Relaxed structures from a DFT study of Hg substituting for Al at the Σ7 (321)[-111] symmetric tilt grain boundary in fcc Al; one Hg atom per 0.30 nm² of boundary, pulled along its normal at 0 K with the lateral lattice held, 52-site bicrystal 4.9 Å across at its narrowest with boundaries 14 Å apart

They can include metastable forms, forms that only their symmetry keeps from distorting, and reference structures, such as a clean host or a free molecule. Many lattices were held, and may come from another functional. Learned potentials proposed many of the starting structures, and made any amorphous part.

A periodic cell (50 Al and 2 Hg atoms), relaxed in PBEsol with the lattice held, which leaves a tensile stress of 8.7 GPa along z:
52
Lattice="4.6375 4.338 0 -2.3188 4.338 0 0 0 34.6245" pbc="T T T"
Hg 0.638 3.865 0.691
Al 2.549 6.572 1.015
Al 0.519 0.925 1.461
Al 3.022 4.098 2.782
Al 0.672 5.642 3.219
Al 0.623 2.828 3.853
Al -1.64 4.395 4.519
Al 2.942 5.925 5.131
Al 2.933 3.107 5.687
Al 0.626 4.652 6.344
Al 0.604 1.841 6.896
Al -1.724 3.385 7.533
Al 2.918 4.924 8.124
Al 0.564 6.473 8.739
Al 0.568 3.679 9.315
Al 0.56 0.888 9.962
Al 2.855 6.754 10.531
Al 2.866 3.965 11.194
Al 0.533 5.492 11.751
Al 0.491 2.691 12.318
Al -1.788 4.245 12.967
Al 2.791 5.773 13.608
Al 2.757 2.975 14.125
Al 0.466 1.773 15.314
Al 0.723 4.704 15.363
Al 2.794 7.62 15.93
Hg 1.681 4.816 17.999
Al -0.231 2.108 18.33
Al 1.8 7.757 18.771
Al -0.707 4.588 20.095
Al 1.644 3.045 20.53
Al 1.694 5.86 21.159
Al 3.955 4.292 21.833
Al -0.625 2.762 22.443
Al -0.615 5.58 22.999
Al 1.689 4.034 23.657
Al 1.714 6.844 24.207
Al 4.041 5.3 24.843
Al -0.601 3.76 25.439
Al 1.754 2.213 26.049
Al 1.75 5.007 26.629
Al 1.757 7.797 27.275
Al -0.536 1.932 27.842
Al -0.547 4.721 28.505
Al 1.785 3.193 29.067
Al 1.828 5.995 29.632
Al 4.107 4.44 30.279
Al -0.474 2.912 30.922
Al -0.44 5.709 31.438
Al 1.851 6.91 32.628
Al 1.593 3.979 32.678
Al -0.477 1.063 33.243

A periodic cell (50 Al and 2 Hg atoms), relaxed in RPBE with the lattice held, which leaves a compressive stress of 1.3 GPa along z:
52
Lattice="4.6915 4.3885 0 -2.3458 4.3885 0 0 0 29.1288" pbc="T T T"
Hg 0.736 4.303 0.442
Al 0.826 1.531 0.865
Al 2.918 7.355 1.103
Al 3.2 4.642 2.008
Al 0.797 6.243 2.565
Al 0.795 3.349 3.122
Al -1.53 4.926 3.567
Al 3.156 6.535 4.09
Al 3.153 3.728 4.689
Al 0.809 5.273 5.213
Al 0.807 2.432 5.765
Al -1.525 4.014 6.289
Al 3.152 5.591 6.818
Al 0.82 7.159 7.349
Al 0.816 4.33 7.904
Al 0.811 1.505 8.425
Al -1.513 3.074 8.983
Al 3.156 4.644 9.517
Al 0.816 6.243 9.999
Al 0.842 3.389 10.612
Al -1.554 4.941 11.089
Al 3.17 6.521 11.683
Al 3.161 3.747 12.356
Al 0.796 5.387 12.614
Al 0.765 2.35 13.298
Al -1.421 4.021 13.781
Hg 1.605 4.466 15.006
Al 1.516 7.239 15.429
Al -0.577 1.415 15.668
Al -0.859 4.128 16.572
Al 1.543 2.527 17.129
Al 1.546 5.422 17.687
Al 3.871 3.844 18.131
Al -0.815 2.235 18.653
Al -0.812 5.042 19.254
Al 1.532 3.496 19.777
Al 1.534 6.338 20.33
Al 3.866 4.756 20.853
Al -0.811 3.179 21.382
Al 1.521 1.61 21.913
Al 1.525 4.44 22.468
Al 1.531 7.264 22.989
Al 3.854 5.696 23.548
Al -0.815 4.126 24.081
Al 1.526 2.527 24.563
Al 1.499 5.381 25.177
Al 3.895 3.829 25.653
Al -0.829 2.247 26.247
Al -0.82 5.021 26.921
Al 1.546 3.381 27.179
Al 1.576 6.419 27.862
Al 3.762 4.748 28.346

A periodic cell (50 Al and 2 Hg atoms), relaxed in RPBE with the lattice held, which leaves a tensile stress of 1.1 GPa along z:
52
Lattice="4.6915 4.3885 0 -2.3458 4.3885 0 0 0 30.0027" pbc="T T T"
Hg 0.715 4.291 0.437
Al 0.785 1.5 1.012
Al 2.859 7.298 1.077
Al 3.174 4.605 2.099
Al 0.797 6.206 2.68
Al 0.776 3.339 3.238
Al -1.551 4.9 3.714
Al 3.141 6.504 4.251
Al 3.136 3.694 4.849
Al 0.79 5.246 5.395
Al 0.789 2.406 5.947
Al -1.549 3.983 6.496
Al 3.132 5.557 7.031
Al 0.795 7.125 7.58
Al 0.792 4.298 8.136
Al 0.783 1.474 8.671
Al -1.545 3.043 9.241
Al 3.129 4.614 9.787
Al 0.783 6.203 10.291
Al 0.801 3.356 10.897
Al -1.588 4.91 11.403
Al 3.131 6.489 12.004
Al 3.129 3.696 12.656
Al 0.768 5.316 12.973
Al 0.745 2.346 13.638
Al -1.471 3.987 14.181
Hg 1.624 4.483 15.44
Al 1.552 7.273 16.013
Al -0.522 1.477 16.075
Al -0.838 4.168 17.1
Al 1.539 2.567 17.682
Al 1.56 5.435 18.24
Al 3.888 3.873 18.715
Al -0.805 2.268 19.252
Al -0.8 5.08 19.85
Al 1.546 3.527 20.396
Al 1.548 6.367 20.948
Al 3.886 4.79 21.497
Al -0.794 3.216 22.032
Al 1.543 1.648 22.58
Al 1.546 4.475 23.137
Al 1.555 7.299 23.672
Al 3.883 5.73 24.242
Al -0.79 4.159 24.788
Al 1.556 2.57 25.291
Al 1.538 5.417 25.898
Al 3.927 3.863 26.404
Al -0.792 2.284 27.006
Al -0.789 5.077 27.656
Al 1.571 3.457 27.973
Al 1.595 6.426 28.64
Al 3.81 4.785 29.182

A periodic cell (50 Al and 2 Hg atoms), relaxed in RPBE with the lattice held, which leaves a tensile stress of 2.8 GPa along z:
52
Lattice="4.6915 4.3885 0 -2.3458 4.3885 0 0 0 30.8766" pbc="T T T"
Hg 0.645 4.296 0.392
Al 2.759 7.263 1.095
Al 0.679 1.484 1.178
Al 3.078 4.579 2.205
Al 0.728 6.181 2.791
Al 0.69 3.336 3.367
Al -1.638 4.879 3.87
Al 3.053 6.479 4.424
Al 3.046 3.658 5.011
Al 0.699 5.224 5.58
Al 0.697 2.381 6.128
Al -1.649 3.952 6.7
Al 3.036 5.524 7.244
Al 0.689 7.092 7.811
Al 0.688 4.266 8.365
Al 0.679 1.442 8.914
Al 3.034 7.397 9.491
Al 3.02 4.577 10.053
Al 0.668 6.158 10.576
Al 0.676 3.322 11.179
Al -1.702 4.881 11.702
Al 3.008 6.447 12.304
Al 3.005 3.639 12.929
Al 0.654 5.243 13.334
Al 0.631 2.328 13.978
Al -1.609 3.95 14.525
Hg 1.704 4.471 15.827
Al -0.415 1.504 16.541
Al 1.669 7.284 16.617
Al -0.729 4.191 17.641
Al 1.621 2.589 18.228
Al 1.657 5.434 18.804
Al 3.986 3.892 19.305
Al -0.706 2.292 19.86
Al -0.7 5.113 20.448
Al 1.648 3.547 21.017
Al 1.65 6.39 21.565
Al 3.994 4.818 22.138
Al -0.691 3.247 22.681
Al 1.656 1.679 23.247
Al 1.656 4.506 23.802
Al 1.665 7.33 24.352
Al -0.689 1.375 24.927
Al -0.676 4.195 25.49
Al 1.676 2.613 26.014
Al 1.669 5.45 26.615
Al 4.046 3.891 27.139
Al -0.665 2.326 27.74
Al -0.662 5.133 28.365
Al 1.688 3.53 28.772
Al 1.711 6.443 29.414
Al 3.953 4.822 29.963

A periodic cell (50 Al and 2 Hg atoms), relaxed in RPBE with the lattice held, which leaves a tensile stress of 3.8 GPa along z:
52
Lattice="4.6915 4.3885 0 -2.3458 4.3885 0 0 0 31.7504" pbc="T T T"
Hg 1.466 3.659 0.099
Al -0.678 2.058 0.965
Al 1.911 8.139 1.82
Al 1.853 5.338 2.45
Al 1.85 2.464 2.885
Al -0.47 4.037 3.456
Al -0.462 1.233 4.031
Al 1.87 7.191 4.667
Al 1.869 4.344 5.197
Al -0.483 5.912 5.747
Al -0.487 3.098 6.316
Al 4.196 4.671 6.9
Al 1.847 6.221 7.468
Al 1.85 3.4 8.026
Al -0.504 4.962 8.581
Al -0.505 2.136 9.146
Al 1.848 8.086 9.734
Al 1.824 5.263 10.299
Al 1.828 2.456 10.84
Al -0.51 4.008 11.44
Al -0.559 1.182 11.962
Al 1.805 7.15 12.605
Al 1.844 4.329 13.219
Al -0.573 5.895 13.597
Al -0.553 3.026 14.249
Al 4.23 4.627 14.963
Hg 0.877 5.117 15.975
Al 3.022 6.718 16.84
Al 0.433 0.637 17.696
Al 0.491 3.437 18.325
Al 0.494 6.312 18.76
Al 2.814 4.739 19.332
Al 2.806 7.542 19.906
Al 0.475 1.584 20.542
Al 0.475 4.431 21.072
Al 2.827 2.863 21.622
Al 2.831 5.677 22.191
Al -1.852 4.104 22.775
Al 0.497 2.554 23.343
Al 0.494 5.374 23.901
Al 2.848 3.813 24.456
Al 2.849 6.638 25.021
Al 0.496 0.689 25.609
Al 0.52 3.511 26.174
Al 0.516 6.319 26.715
Al 2.853 4.766 27.315
Al 2.903 7.593 27.837
Al 0.538 1.625 28.48
Al 0.5 4.445 29.094
Al 2.917 2.879 29.472
Al 2.896 5.748 30.124
Al -1.887 4.147 30.837

A periodic cell (50 Al and 2 Hg atoms), relaxed in RPBE with the lattice held, which leaves a tensile stress of 4.1 GPa along z:
52
Lattice="4.6915 4.3885 0 -2.3458 4.3885 0 0 0 32.6243" pbc="T T T"
Al -0.929 1.922 0.4
Hg 1.62 3.143 0.399
Al 2.335 8.348 1.907
Al 2.372 5.533 2.677
Al 2.386 2.696 3.194
Al 0.002 4.246 3.625
Al 0.046 1.447 4.251
Al 2.382 7.402 4.881
Al 2.369 4.559 5.448
Al 0.021 6.112 5.991
Al 0.012 3.301 6.549
Al 0.005 0.486 7.137
Al 2.347 6.433 7.714
Al 2.343 3.604 8.277
Al -0.001 5.169 8.833
Al -0.005 2.34 9.396
Al 2.337 8.288 9.973
Al 2.329 5.472 10.56
Al 2.32 2.662 11.118
Al -0.027 4.215 11.662
Al -0.041 1.372 12.229
Al 2.296 7.327 12.857
Al 2.339 4.529 13.484
Al -0.045 6.079 13.914
Al -0.031 3.242 14.434
Al 0.005 0.428 15.204
Hg 0.714 5.64 16.712
Al 3.267 6.856 16.71
Al 0.001 0.43 18.218
Al -0.036 3.245 18.989
Al -0.05 6.082 19.507
Al 2.333 4.532 19.938
Al 2.29 7.331 20.563
Al -0.047 1.376 21.193
Al -0.033 4.219 21.76
Al 2.315 2.667 22.304
Al 2.324 5.478 22.861
Al 2.331 8.293 23.449
Al -0.011 2.346 24.027
Al -0.006 5.175 24.589
Al 2.338 3.61 25.145
Al 2.343 6.438 25.708
Al 0 0.491 26.285
Al 0.008 3.307 26.873
Al 0.018 6.117 27.43
Al 2.365 4.564 27.975
Al 2.38 7.407 28.542
Al 0.043 1.452 29.169
Al 0 4.251 29.797
Al 2.384 2.7 30.226
Al 2.37 5.537 30.747
Al 2.334 8.351 31.517

A periodic cell (50 Al and 2 Hg atoms), relaxed in RPBE with the lattice held, which leaves a tensile stress of 5.2 GPa along z:
52
Lattice="4.6915 4.3885 0 -2.3458 4.3885 0 0 0 33.4982" pbc="T T T"
Hg 1.621 2.876 0.407
Al 3.63 6.247 0.409
Al 2.314 8.344 1.989
Al 2.395 5.552 2.833
Al 2.385 2.718 3.331
Al -0.001 4.263 3.777
Al 0.052 1.46 4.419
Al 2.384 7.415 5.05
Al 2.373 4.569 5.638
Al 0.024 6.121 6.173
Al 0.01 3.306 6.741
Al 0.007 0.49 7.349
Al 2.345 6.435 7.929
Al 2.339 3.603 8.496
Al 0.001 5.17 9.069
Al -0.005 2.338 9.637
Al 2.333 8.283 10.216
Al 2.329 5.468 10.825
Al 2.316 2.653 11.393
Al -0.033 4.205 11.927
Al -0.044 1.358 12.516
Al 2.288 7.313 13.147
Al 2.341 4.51 13.788
Al -0.044 6.055 14.235
Al -0.055 3.222 14.732
Al 0.026 0.43 15.576
Al -1.289 2.529 17.157
Hg 0.721 5.897 17.158
Al 0.025 0.431 18.739
Al -0.057 3.223 19.584
Al -0.046 6.057 20.081
Al 2.339 4.512 20.527
Al 2.286 7.315 21.169
Al -0.046 1.36 21.8
Al -0.034 4.206 22.388
Al 2.315 2.654 22.923
Al 2.328 5.469 23.491
Al 2.332 8.285 24.1
Al -0.007 2.34 24.679
Al 0 5.172 25.247
Al 2.338 3.605 25.819
Al 2.344 6.437 26.387
Al 0.006 0.492 26.965
Al 0.01 3.308 27.576
Al 0.023 6.122 28.143
Al 2.373 4.57 28.677
Al 2.384 7.416 29.266
Al 0.051 1.461 29.897
Al -0.001 4.265 30.538
Al 2.384 2.719 30.983
Al 2.394 5.553 31.483
Al 2.314 8.345 32.326

A periodic cell (50 Al and 2 Hg atoms), relaxed in RPBE with the lattice held, which leaves a tensile stress of 5.2 GPa along z:
52
Lattice="4.6915 4.3885 0 -2.3458 4.3885 0 0 0 34.372" pbc="T T T"
Hg 0.899 3.767 0.439
Al 3.448 6.126 0.415
Al 2.309 8.342 2.225
Al 2.355 5.536 2.953
Al 2.407 2.744 3.653
Al -0.006 4.28 3.971
Al 0.022 1.467 4.596
Al 2.401 7.424 5.271
Al 2.372 4.596 5.875
Al 0.014 6.125 6.395
Al 0.013 3.317 6.957
Al 0.014 0.497 7.571
Al 2.345 6.447 8.154
Al 2.343 3.608 8.706
Al 0.004 5.177 9.306
Al 0.001 2.338 9.858
Al 2.332 8.288 10.443
Al 2.333 5.469 11.057
Al 2.333 2.66 11.617
Al -0.025 4.189 12.136
Al -0.054 1.361 12.742
Al 2.324 7.318 13.418
Al 2.353 4.505 14.045
Al -0.06 6.04 14.358
Al -0.009 3.249 15.059
Al 0.039 0.443 15.788
Al -1.094 2.658 17.602
Hg 1.458 5.012 17.623
Al 0.043 0.439 19.414
Al -0.002 3.245 20.141
Al -0.054 6.037 20.842
Al 2.359 4.501 21.16
Al 2.331 7.314 21.784
Al -0.048 1.357 22.46
Al -0.02 4.185 23.065
Al 2.339 2.655 23.584
Al 2.339 5.464 24.145
Al 2.338 8.284 24.76
Al 0.007 2.334 25.343
Al 0.01 5.172 25.895
Al 2.348 3.604 26.495
Al 2.351 6.443 27.047
Al 0.02 0.493 27.632
Al 0.018 3.313 28.246
Al 0.019 6.121 28.806
Al 2.377 4.592 29.325
Al 2.406 7.42 29.93
Al 0.028 1.463 30.607
Al -0.002 4.276 31.234
Al 2.412 2.741 31.547
Al 2.36 5.533 32.247
Al 2.312 8.34 32.977

A periodic cell (50 Al and 2 Hg atoms), relaxed in RPBE with the lattice held, which leaves a tensile stress of 4.2 GPa along z:
52
Lattice="4.6915 4.3885 0 -2.3458 4.3885 0 0 0 35.2459" pbc="T T T"
Al 3.574 5.328 0.445
Hg 0.547 2.971 1.391
Al 2.241 8.095 2.656
Al 2.241 5.279 3.055
Al 2.283 2.501 3.876
Al -0.085 4.092 4.309
Al -0.135 1.254 4.845
Al 2.264 7.192 5.504
Al 2.242 4.38 6.073
Al -0.116 5.914 6.622
Al -0.111 3.1 7.182
Al -0.113 0.27 7.759
Al 2.224 6.223 8.34
Al 2.232 3.396 8.89
Al -0.114 4.951 9.462
Al -0.107 2.115 10.025
Al 2.229 8.062 10.608
Al 2.224 5.239 11.194
Al 2.24 2.431 11.739
Al -0.118 3.954 12.267
Al -0.149 1.144 12.848
Al 2.253 7.096 13.557
Al 2.213 4.272 14.112
Al -0.149 5.836 14.445
Al -0.134 3.052 15.263
Al -0.067 0.27 15.703
Al -1.237 3.485 18.078
Hg 1.809 5.843 19.052
Al 0.101 0.692 20.308
Al 0.099 3.508 20.702
Al 0.059 6.285 21.524
Al 2.427 4.693 21.958
Al 2.478 7.531 22.495
Al 0.079 1.592 23.152
Al 0.103 4.403 23.72
Al 2.46 2.868 24.271
Al 2.456 5.682 24.831
Al 2.459 8.513 25.407
Al 0.123 2.559 25.99
Al 0.115 5.385 26.54
Al 2.463 3.83 27.109
Al 2.455 6.665 27.672
Al 0.12 0.717 28.259
Al 0.127 3.54 28.842
Al 0.112 6.349 29.388
Al 2.469 4.824 29.916
Al 2.502 7.634 30.496
Al 0.101 1.683 31.204
Al 0.143 4.507 31.76
Al 2.505 2.941 32.096
Al 2.488 5.724 32.913
Al 2.428 8.507 33.348

A periodic cell (50 Al and 2 Hg atoms), relaxed in RPBE with the lattice held, which leaves a tensile stress of 4.1 GPa along z:
52
Lattice="4.6915 4.3885 0 -2.3458 4.3885 0 0 0 34.809" pbc="T T T"
Al 3.551 5.449 0.432
Hg 0.592 3.101 1.257
Al 2.238 8.139 2.56
Al 2.235 5.33 2.995
Al 2.275 2.546 3.788
Al -0.096 4.133 4.216
Al -0.136 1.298 4.758
Al 2.258 7.237 5.414
Al 2.236 4.424 5.984
Al -0.121 5.959 6.53
Al -0.117 3.146 7.089
Al -0.12 0.316 7.666
Al 2.216 6.269 8.249
Al 2.224 3.441 8.797
Al -0.121 4.999 9.367
Al -0.115 2.162 9.926
Al 2.22 8.11 10.513
Al 2.215 5.287 11.098
Al 2.226 2.478 11.645
Al -0.129 4.005 12.167
Al -0.16 1.192 12.752
Al 2.235 7.142 13.446
Al 2.201 4.32 14.015
Al -0.162 5.884 14.352
Al -0.144 3.096 15.135
Al -0.095 0.315 15.606
Al -1.19 3.336 17.837
Hg 1.771 5.685 18.667
Al 0.123 0.642 19.97
Al 0.127 3.451 20.402
Al 0.087 6.234 21.197
Al 2.458 4.647 21.625
Al 2.499 7.481 22.166
Al 0.105 1.542 22.823
Al 0.127 4.355 23.393
Al 2.484 2.82 23.939
Al 2.479 5.633 24.498
Al 2.483 8.463 25.075
Al 0.146 2.51 25.658
Al 0.138 5.337 26.206
Al 2.484 3.78 26.775
Al 2.477 6.616 27.335
Al 0.142 0.668 27.922
Al 0.147 3.491 28.507
Al 0.136 6.299 29.053
Al 2.491 4.772 29.576
Al 2.522 7.585 30.16
Al 0.126 1.635 30.855
Al 0.16 4.456 31.424
Al 2.523 2.893 31.761
Al 2.504 5.682 32.541
Al 2.456 8.463 33.016

A periodic cell (50 Al and 2 Hg atoms), relaxed in RPBE with the lattice held, which leaves a tensile stress of 5.2 GPa along z:
52
Lattice="4.6915 4.3885 0 -2.3458 4.3885 0 0 0 34.5905" pbc="T T T"
Al 3.405 6.081 0.415
Hg 0.82 3.779 0.451
Al 2.303 8.337 2.307
Al 2.348 5.534 2.993
Al 2.398 2.745 3.721
Al -0.008 4.287 4.037
Al 0.01 1.471 4.655
Al 2.394 7.427 5.329
Al 2.363 4.602 5.937
Al 0.006 6.132 6.458
Al 0.006 3.322 7.016
Al 0.008 0.5 7.626
Al 2.341 6.451 8.214
Al 2.339 3.612 8.765
Al 0 5.179 9.363
Al -0.001 2.339 9.916
Al 2.331 8.29 10.503
Al 2.333 5.468 11.112
Al 2.332 2.659 11.67
Al -0.024 4.188 12.191
Al -0.054 1.363 12.801
Al 2.328 7.319 13.471
Al 2.347 4.504 14.092
Al -0.059 6.044 14.408
Al -0.01 3.255 15.131
Al 0.037 0.452 15.824
Al -1.061 2.701 17.709
Hg 1.525 4.996 17.704
Al 0.042 0.452 19.596
Al -0.004 3.255 20.285
Al -0.053 6.044 21.011
Al 2.354 4.504 21.326
Al 2.335 7.32 21.944
Al -0.048 1.364 22.619
Al -0.017 4.189 23.227
Al 2.339 2.659 23.748
Al 2.34 5.468 24.306
Al 2.338 8.29 24.915
Al 0.006 2.339 25.503
Al 0.008 5.178 26.056
Al 2.346 3.611 26.651
Al 2.348 6.451 27.205
Al 0.017 0.499 27.79
Al 0.015 3.321 28.404
Al 0.014 6.131 28.961
Al 2.372 4.603 29.479
Al 2.401 7.428 30.09
Al 0.019 1.472 30.764
Al 0 4.289 31.384
Al 2.406 2.748 31.697
Al 2.359 5.536 32.421
Al 2.311 8.338 33.111
